Relaxed structures: CrB2

Films of CrB2 with (11-20) faces were cut to different thicknesses. Each has the bulk's composition, and bare surfaces. The in-plane lattice was held at the bulk's, and all atoms relaxed.

CrB2 (R-3m), relaxed in PBEsol:
{"group": "R-3m", "cell": {"a": 2.893, "c": 19.034}, "sites": [["B", "6c", 0, 0, 0.1834], ["B", "6c", 0, 0, 0.3329], ["Cr", "6c", 0, 0, 0.074]]}

The (11-20) surface of CrB2 (R-3m), 4.3 Å film, relaxed in PBEsol:
18
Lattice="6.5609 0 0 -1.276 4.8463 0 0 0 15.8933" pbc="T T F"
B -0.193 0.825 6.424
B 5.478 4.022 6.424
B 2.522 1.613 6.667
Cr 4.557 2.11 6.693
Cr 0.728 2.737 6.693
B 2.763 3.233 6.667
Cr 1.333 0.353 7.947
B 3.397 0.849 7.947
B -0.411 1.573 7.947
B 5.696 3.273 7.947
B 1.888 3.997 7.947
Cr 3.952 4.493 7.947
B 2.522 1.613 9.226
Cr 4.557 2.11 9.201
Cr 0.728 2.737 9.201
B 2.763 3.233 9.226
B -0.193 0.825 9.469
B 5.478 4.022 9.469

The (11-20) surface of CrB2 (R-3m), 5.8 Å film, spin-polarized, relaxed in PBEsol:
24
Lattice="6.5609 0 0 -1.276 4.8463 0 0 0 17.34" pbc="T T F"
B -0.196 0.821 6.408
B 5.481 4.025 6.408
B 2.516 1.617 6.688
Cr 4.551 2.115 6.673
Cr 0.733 2.731 6.673
B 2.769 3.229 6.688
Cr 1.346 0.354 7.947
B 3.395 0.862 7.94
B 6.14 1.592 7.929
B -0.855 3.254 7.929
B 1.89 3.984 7.94
Cr 3.939 4.492 7.947
B -0.217 0.831 9.411
B 2.528 1.561 9.4
Cr 4.577 2.069 9.393
Cr 0.708 2.777 9.393
B 2.757 3.285 9.4
B 5.502 4.015 9.411
Cr 1.371 0.308 10.667
B 3.407 0.806 10.652
B 1.878 4.04 10.652
Cr 3.914 4.538 10.667
B 6.119 1.602 10.932
B -0.834 3.245 10.932

The (11-20) surface of CrB2 (R-3m), 7.2 Å film, spin-polarized, relaxed in PBEsol:
30
Lattice="6.5609 0 0 -1.276 4.8463 0 0 0 18.7866" pbc="T T F"
B -0.187 0.816 6.409
B 5.472 4.03 6.409
B 2.518 1.616 6.682
Cr 4.547 2.106 6.657
Cr 0.738 2.74 6.657
B 2.767 3.23 6.682
B 3.391 0.866 7.95
B 6.139 1.598 7.921
B -0.855 3.248 7.921
B 1.894 3.98 7.95
Cr 1.348 0.353 7.969
Cr 3.937 4.493 7.969
B -0.206 0.819 9.393
B 2.546 1.537 9.393
Cr 4.565 2.067 9.393
Cr 0.719 2.779 9.393
B 2.739 3.309 9.393
B 5.491 4.028 9.393
Cr 1.348 0.353 10.817
B 3.391 0.866 10.837
B 1.894 3.98 10.837
Cr 3.937 4.493 10.817
B 6.139 1.598 10.866
B -0.855 3.248 10.866
B 2.518 1.616 12.105
Cr 4.547 2.106 12.13
Cr 0.738 2.74 12.13
B 2.767 3.23 12.105
B -0.187 0.816 12.378
B 5.472 4.03 12.378

The (11-20) surface of CrB2 (R-3m), 8.7 Å film, spin-polarized, relaxed in PBEsol:
36
Lattice="6.5609 0 0 -1.276 4.8463 0 0 0 20.2333" pbc="T T F"
B -0.198 0.82 6.407
B 5.482 4.027 6.407
B 2.517 1.617 6.68
Cr 4.55 2.107 6.662
Cr 0.735 2.739 6.662
B 2.768 3.229 6.68
Cr 1.345 0.355 7.946
B 3.391 0.867 7.946
B 6.137 1.598 7.924
B -0.852 3.249 7.924
B 1.894 3.979 7.946
Cr 3.939 4.492 7.946
B -0.207 0.812 9.39
B 2.546 1.535 9.397
Cr 4.561 2.068 9.4
Cr 0.724 2.779 9.4
B 2.739 3.312 9.397
B 5.492 4.034 9.39
Cr 1.362 0.356 10.833
B 3.377 0.888 10.836
B 6.13 1.611 10.844
B -0.845 3.235 10.844
B 1.908 3.958 10.836
Cr 3.923 4.491 10.833
B -0.214 0.825 12.309
B 2.532 1.556 12.288
Cr 4.577 2.068 12.287
Cr 0.708 2.778 12.287
B 2.753 3.29 12.288
B 5.499 4.021 12.309
Cr 1.372 0.316 13.572
B 3.406 0.806 13.554
B 1.879 4.04 13.554
Cr 3.912 4.53 13.572
B 6.12 1.604 13.826
B -0.836 3.243 13.826
